Relaxed surfaces of SiN3Ga3C (P3m1)

Miller indices refer to the conventional cell with roughly a = 3.1 Å, c = 10.3 Å. A slab's termination, or an adsorbate's site, needn't be the most stable one. Unless it was free, the lattice is the bulk crystal's, which may come from another functional.

A (10-10) slab (4 C, 12 Ga, 12 N and 4 Si atoms), relaxed in r2SCAN with the first 16 atoms held:
32
Lattice="3.1474 0 0 0 10.3164 0 0 0 23.0257" pbc="T T F"
N 1.574 1.795 9.696
Ga 1.574 5.098 9.696
N 1.574 7.019 9.696
Si 1.574 10.295 9.696
Ga 0 2.486 10.604
N 0 4.407 10.604
Ga 0 7.724 10.604
C 0 9.761 10.604
N 0 1.795 12.421
Ga 0 5.098 12.421
N 0 7.019 12.421
Si 0 10.295 12.421
Ga 1.574 2.486 13.33
N 1.574 4.407 13.33
Ga 1.574 7.724 13.33
C 1.574 9.761 13.33
N 0 7.026 6.947
N 0 1.735 7.03
Ga 0 5.246 7.166
Si 0 0.103 7.309
Ga 1.574 2.468 7.797
N 1.574 4.377 7.781
Ga 1.574 7.656 7.793
C 1.574 9.686 7.848
N 1.574 1.759 15.159
N 1.574 6.973 15.206
Si 1.574 10.26 15.208
Ga 1.574 5.037 15.3
Ga 0 2.544 15.896
Ga 0 7.867 15.862
C 0 9.747 15.953
N 0 4.343 16.063

A (11-20) slab (7 C, 21 Ga, 21 N and 7 Si atoms), relaxed in r2SCAN:
56
Lattice="5.4514 0 0 0 10.3164 0 0 0 23.3822" pbc="T T F"
N 1.834 4.351 6.91
N 0.001 6.995 6.931
N 5.451 1.721 7.006
C 1.811 9.728 7.036
Ga 1.668 2.547 7.091
Ga 0.195 5.199 7.121
Ga 1.644 7.841 7.144
Si 0.206 0.079 7.298
N 2.719 1.787 8.529
Ga 4.515 2.482 8.49
N 4.553 4.398 8.5
Ga 2.743 5.071 8.454
N 2.722 6.994 8.503
Ga 4.526 7.695 8.475
Si 2.72 10.291 8.526
C 4.514 9.726 8.571
N 5.435 1.791 10.112
Ga 1.806 2.487 10.121
N 1.833 4.41 10.097
Ga 0.008 5.093 10.117
N 5.44 7.014 10.104
Ga 1.813 7.715 10.119
C 1.822 9.761 10.131
Si 0.005 10.292 10.147
N 2.719 1.794 11.691
Ga 4.538 2.48 11.691
N 4.548 4.403 11.691
Ga 2.724 5.088 11.691
N 2.723 7.01 11.691
Ga 4.544 7.71 11.691
C 4.532 9.75 11.691
Si 2.719 10.292 11.691
Si 0.005 10.292 13.235
N 5.435 1.791 13.27
Ga 1.806 2.487 13.261
N 1.833 4.41 13.285
Ga 0.008 5.093 13.266
N 5.44 7.014 13.278
Ga 1.813 7.715 13.263
C 1.822 9.761 13.251
C 4.514 9.726 14.811
N 2.719 1.787 14.854
Ga 4.515 2.482 14.893
N 4.553 4.398 14.882
Ga 2.743 5.071 14.928
N 2.722 6.994 14.879
Ga 4.526 7.695 14.907
Si 2.72 10.291 14.856
Si 0.206 0.079 16.084
Ga 1.644 7.841 16.238
Ga 1.668 2.547 16.291
Ga 0.195 5.199 16.261
C 1.811 9.728 16.346
N 5.451 1.721 16.377
N 1.834 4.351 16.472
N 0.001 6.995 16.451

A (11-21) slab (14 C, 42 Ga, 42 N and 14 Si atoms), relaxed in r2SCAN with the first 44 atoms held:
112
Lattice="10.7858 0 0 -2.7553 10.549 0 0 0 24.8299" pbc="T T F"
N 0.339 2.906 10.436
N -1.039 8.18 10.436
Ga 1.459 1.32 10.54
Ga 0.082 6.595 10.54
N 3.297 1.8 10.83
N 1.919 7.075 10.83
Ga 3.499 3.731 10.934
Ga 2.121 9.005 10.934
N 5.336 4.211 11.224
N 3.958 9.485 11.224
Ga 6.469 2.629 11.33
Ga 5.092 7.903 11.33
C 8.418 3.138 11.637
C 7.04 8.412 11.637
Si 8.47 5.029 11.718
Si 7.092 10.304 11.718
N 0.798 0.208 11.991
N -0.58 5.483 11.991
Ga 0.541 3.897 12.096
Ga -0.837 9.172 12.096
N 2.379 4.377 12.385
N 1.001 9.652 12.385
Ga 3.958 1.034 12.49
Ga 2.58 6.308 12.49
N 5.795 1.514 12.779
N 4.417 6.788 12.779
Ga 5.551 5.206 12.886
Ga 4.173 10.481 12.886
C 8.877 0.441 13.193
C 7.5 5.715 13.193
Si 8.929 2.332 13.273
Si 7.551 7.607 13.273
N -0.12 2.786 13.547
N -1.498 8.06 13.547
Ga 1 1.2 13.651
Ga -0.378 6.475 13.651
N 2.838 1.68 13.941
N 1.46 6.955 13.941
Ga 3.039 3.611 14.045
Ga 1.662 8.886 14.045
N 4.876 4.091 14.335
N 3.499 9.365 14.335
Ga 6.01 2.509 14.441
Ga 4.632 7.783 14.441
C 10.414 0.834 6.998
N 0.779 3.348 7.235
Ga 1.632 1.518 7.34
Si 10.084 2.513 7.314
N -0.69 8.096 7.372
N 3.5 1.867 7.638
Ga 0.64 6.808 7.585
Si 8.579 7.415 7.579
N 2.407 7.165 7.659
Ga 3.983 3.623 7.954
Ga 2.718 8.967 7.999
N 5.711 4.285 8.069
N 4.419 9.602 8.08
Ga 6.901 2.907 8.389
Ga 5.553 8.2 8.423
C 8.835 3.316 8.476
C 7.478 8.506 8.547
Si 7.638 10.464 8.553
Si 8.95 5.197 8.688
Ga 1.043 4.033 8.942
N -0.119 5.6 8.894
Ga -0.369 9.285 8.914
N 1.301 0.257 8.976
Ga 4.306 1.143 9.241
N 1.464 9.745 9.21
N 2.857 4.512 9.259
Ga 3.042 6.413 9.324
N 6.199 1.616 9.597
N 4.879 6.897 9.633
Ga 7.38 0.073 9.723
Ga 5.968 5.3 9.709
C 9.332 0.551 10.044
C 7.927 5.834 10.107
Si 9.405 2.441 10.187
Si 8.023 7.721 10.235
C 7.963 2.986 14.601
C 6.539 8.348 14.704
Si 8.024 4.813 14.799
Si 6.583 10.28 14.854
N 0.319 0.075 15.102
N -1.084 5.383 15.133
Ga 0.055 3.792 15.264
Ga -1.336 9.055 15.281
N 1.895 4.269 15.506
N 0.536 9.506 15.573
Ga 3.443 0.896 15.7
Ga 2.088 6.171 15.685
N 3.972 6.66 15.925
N 5.295 1.419 15.981
Ga 4.996 5.045 16.138
Ga 3.774 10.441 16.082
C 8.408 0.445 16.24
Si 8.527 2.294 16.285
C 6.982 4.721 16.411
Si 6.95 7.945 16.448
Ga 0.475 1.244 16.645
Ga -0.847 6.571 16.636
N -0.622 2.726 16.651
N 8.625 7.898 16.679
Ga 2.608 3.309 17.03
Ga 1.49 8.602 17.017
N 2.246 1.497 17.08
C 7.261 3.543 17.071
N 0.908 6.84 17.063
Ga 4.535 7.941 17.27
Ga 5.523 2.706 17.442
N 4.194 4.001 17.543
N 3.175 9.193 17.458

A (01-11) slab (8 C, 24 Ga, 24 N and 8 Si atoms), relaxed in r2SCAN with the first 24 atoms held:
64
Lattice="6.2948 0 0 -1.5737 10.6704 0 0 0 24.4812" pbc="T T F"
C 0 0.392 10.382
C 3.147 0.392 10.382
Ga 0 6.322 10.695
Ga 3.147 6.322 10.695
Ga 1.574 9.092 10.903
Ga 4.721 9.092 10.903
N 0 3.128 11.539
N 3.147 3.128 11.539
N 1.574 5.886 11.75
N 4.721 5.886 11.75
Si 0 1.372 12.003
Si 3.147 1.372 12.003
Ga 1.574 4.028 12.241
Ga 4.721 4.028 12.241
N 1.574 8.875 12.84
N 4.721 8.875 12.84
C 1.574 1.088 13.017
C 4.721 1.088 13.017
Ga 1.574 7.018 13.33
Ga 4.721 7.018 13.33
Ga 0 9.789 13.538
Ga 3.147 9.789 13.538
N 1.574 3.824 14.174
N 4.721 3.824 14.174
Ga 1.174 1.875 6.839
N 4.729 7.33 7.468
N 1.583 7.58 7.554
C -0.872 10.229 7.991
Ga -0.072 8.34 8.056
Ga 3.235 8.33 8.077
C 4.07 10.19 8.056
Ga 4.724 5.727 8.233
Ga 1.579 5.903 8.238
N 1.564 2.355 8.844
N 4.729 2.406 8.899
N 0.035 5.128 9.065
N 3.12 5.12 9.063
Si 1.516 0.687 9.428
Si 4.79 0.748 9.375
Ga 3.152 3.232 9.508
Ga -0.008 3.257 9.542
N -0.004 8.182 10.166
N 3.152 8.178 10.174
N 0.013 6.61 14.423
N 3.133 6.619 14.431
Si 1.593 2.06 14.585
Si 4.694 2.086 14.619
Ga 0.003 4.772 14.905
Ga 3.149 4.781 14.898
N -0.103 9.579 15.435
N 3.238 9.599 15.444
C -0.008 1.806 15.613
C 3.151 1.651 15.66
Ga 4.724 10.562 15.861
Ga 0.005 7.724 16.159
Ga 3.14 7.735 16.169
Ga 1.563 10.014 16.243
Si 2.723 2.877 16.919
N 3.256 4.437 16.864
N -0.048 4.489 16.852
Si 0.395 2.895 17.049
N 4.719 7.245 17.063
N 1.57 8.213 17.075
Ga 4.738 5.476 17.319
